Relaxed structures: Fd-3m C(100) on Fm-3m AgCl(100)

5 cells of C(100) on 2 of AgCl(100), with [031] along [001]; the film is strained by −2.2% and −2.2% in the plane and +0.5% along its normal. The learned potential PET-MAD placed the film on the substrate, for up to three pairs of terminations. DFT then relaxed up to 6 Å on each side of the interface, with the rest of the substrate held and the rest of the film rigid, and the same atoms of each slab alone.

The interface (Ag16C80Cl16H10), relaxed in r2SCAN+rVV10:
122
Lattice="3.8906 3.8906 0 -3.8906 3.8906 0 0 0 50.4" pbc="T T F"
Cl 0.009 0.025 6.689
Cl 0.009 3.916 6.689
Ag -1.936 1.965 6.899
Ag 1.954 1.965 6.899
Ag -3.868 3.911 9.469
Ag 0.022 3.911 9.469
Cl -1.923 1.969 9.598
Cl 1.968 1.969 9.598
Cl 0 0 12.317
Ag -1.945 1.945 12.317
Ag 1.945 1.945 12.317
Cl 0 3.891 12.317
Ag 0 0 15.068
Cl -1.945 1.945 15.068
Cl 1.945 1.945 15.068
Ag 0 3.891 15.068
Cl 0 0 17.819
Ag -1.945 1.945 17.819
Ag 1.945 1.945 17.819
Cl 0 3.891 17.819
Ag 0 0 20.57
Cl -1.945 1.945 20.57
Cl 1.945 1.945 20.57
Ag 0 3.891 20.57
Ag -1.963 2.142 23.249
Cl -0.085 0.176 23.312
Ag 1.925 2.046 23.273
Cl 0.034 4.06 23.371
Cl -2.046 2.749 25.876
Ag -0.635 3.591 27.707
Cl 1.453 1.995 27.758
Ag 0.473 6.21 27.817
C 1.316 1.341 29.445
C -0.092 4.898 29.358
C -3.087 3.677 29.486
C -1.034 2.109 29.586
C 2.409 4.661 29.604
C 1.057 4.571 30.243
C -1.255 5.241 30.225
C 0.29 2.098 30.289
C -2.054 2.96 30.328
C 3.437 3.81 30.292
C 0.7 3.335 31.124
C -0.892 6.482 31.124
C -1.596 4.102 31.216
C 1.392 5.721 31.245
C -0.062 1.011 31.298
C 1.852 2.962 32.047
C -1.271 1.415 32.118
C -0.454 3.732 32.083
C -2.786 4.508 32.13
C 0.258 6.089 32.1
C 1.475 1.802 32.988
C -0.864 2.576 32.996
C -3.207 3.351 33.006
C 2.234 4.128 32.982
C -0.093 4.908 32.987
C 0.298 2.185 33.887
C -2.037 2.963 33.887
C 3.41 3.741 33.887
C 1.076 4.519 33.887
C -1.258 5.298 33.887
C -0.091 1.018 34.781
C 0.687 3.352 34.781
C -1.648 4.13 34.781
C 1.465 5.687 34.781
C -0.869 6.465 34.781
C -1.258 1.407 35.676
C 1.854 2.963 35.676
C -0.48 3.741 35.676
C -2.815 4.519 35.676
C 0.298 6.076 35.676
C 1.465 1.796 36.57
C -0.869 2.574 36.57
C -3.204 3.352 36.57
C 2.243 4.13 36.57
C -0.091 4.909 36.57
C 0.298 2.185 37.464
C -2.037 2.963 37.464
C 3.41 3.741 37.464
C 1.076 4.519 37.464
C -1.258 5.298 37.464
C -0.091 1.018 38.358
C 0.687 3.352 38.358
C -1.648 4.13 38.358
C 1.465 5.687 38.358
C -0.869 6.465 38.358
C -1.259 1.407 39.249
C 1.854 2.963 39.249
C -0.481 3.741 39.249
C -2.815 4.519 39.249
C 0.298 6.075 39.249
C 1.465 1.796 40.141
C -0.869 2.574 40.141
C -3.204 3.352 40.141
C 2.243 4.13 40.141
C -0.091 4.908 40.141
C 0.298 2.183 41.029
C -2.037 2.961 41.029
C 3.41 3.739 41.029
C 1.076 4.517 41.029
C -1.259 5.295 41.029
C -0.092 1.014 41.932
C 0.686 3.348 41.932
C -1.648 4.126 41.932
C 1.464 5.683 41.932
C -0.87 6.461 41.932
C -1.211 1.544 42.771
C 1.901 3.1 42.771
C -0.433 3.879 42.771
C -2.768 4.657 42.771
C 0.345 6.213 42.771
H 1.44 1.725 43.01
H -0.894 2.503 43.01
H -3.229 3.281 43.01
H 2.218 4.059 43.01
H -0.116 4.837 43.01
H 1.791 2.753 43.801
H -0.544 3.531 43.801
H -2.878 4.309 43.801
H 2.569 5.088 43.801
H 0.234 5.866 43.801

The strained slab of Fd-3m C(100) alone (C80H10), relaxed in r2SCAN+rVV10:
90
Lattice="3.8906 3.8906 0 -3.8906 3.8906 0 0 0 28" pbc="T T F"
C -0.087 5.123 6.766
C 1.283 1.359 6.968
C -1.069 2.175 6.964
C -3.049 3.946 6.97
C 2.381 4.76 6.978
C 1.021 4.665 7.602
C -1.256 5.324 7.617
C 0.256 2.2 7.661
C -2.059 3.062 7.67
C 3.407 3.919 7.663
C 0.669 3.435 8.494
C -0.908 6.581 8.499
C -1.599 4.189 8.614
C 1.369 5.827 8.611
C -0.117 1.114 8.698
C 1.823 3.058 9.418
C -1.305 1.517 9.511
C -0.469 3.828 9.475
C -2.817 4.601 9.511
C 0.234 6.186 9.468
C 1.45 1.894 10.365
C -0.892 2.677 10.384
C -3.235 3.445 10.384
C 2.204 4.223 10.363
C -0.117 5.008 10.369
C 0.271 2.281 11.267
C -2.063 3.059 11.267
C 3.384 3.838 11.267
C 1.049 4.616 11.267
C -1.285 5.394 11.267
C -0.118 1.114 12.161
C 0.66 3.449 12.161
C -1.674 4.227 12.161
C 1.438 5.783 12.161
C -0.896 6.561 12.161
C -1.285 1.503 13.055
C 1.827 3.059 13.055
C -0.507 3.838 13.055
C -2.841 4.616 13.055
C 0.271 6.172 13.055
C 1.438 1.892 13.949
C -0.896 2.67 13.949
C -3.23 3.449 13.949
C 2.216 4.227 13.949
C -0.118 5.005 13.949
C 0.271 2.281 14.844
C -2.063 3.059 14.844
C 3.384 3.838 14.844
C 1.049 4.616 14.844
C -1.285 5.394 14.844
C -0.118 1.114 15.738
C 0.66 3.449 15.738
C -1.674 4.227 15.738
C 1.438 5.783 15.738
C -0.896 6.561 15.738
C -1.286 1.503 16.628
C 1.827 3.059 16.628
C -0.507 3.837 16.628
C -2.842 4.615 16.628
C 0.271 6.171 16.628
C 1.438 1.892 17.521
C -0.896 2.67 17.521
C -3.23 3.448 17.521
C 2.217 4.226 17.521
C -0.118 5.004 17.521
C 0.271 2.279 18.408
C -2.063 3.057 18.408
C 3.383 3.835 18.408
C 1.049 4.613 18.408
C -1.285 5.391 18.408
C -0.118 1.11 19.311
C 0.66 3.444 19.311
C -1.675 4.223 19.311
C 1.438 5.779 19.311
C -0.897 6.557 19.311
C -1.238 1.641 20.151
C 1.875 3.197 20.151
C -0.46 3.975 20.151
C -2.794 4.753 20.151
C 0.318 6.309 20.151
H 1.413 1.821 20.39
H -0.921 2.599 20.39
H -3.256 3.377 20.39
H 2.191 4.155 20.39
H -0.143 4.934 20.39
H 1.764 2.849 21.181
H -0.571 3.627 21.181
H -2.905 4.406 21.181
H 2.542 5.184 21.181
H 0.208 5.962 21.181
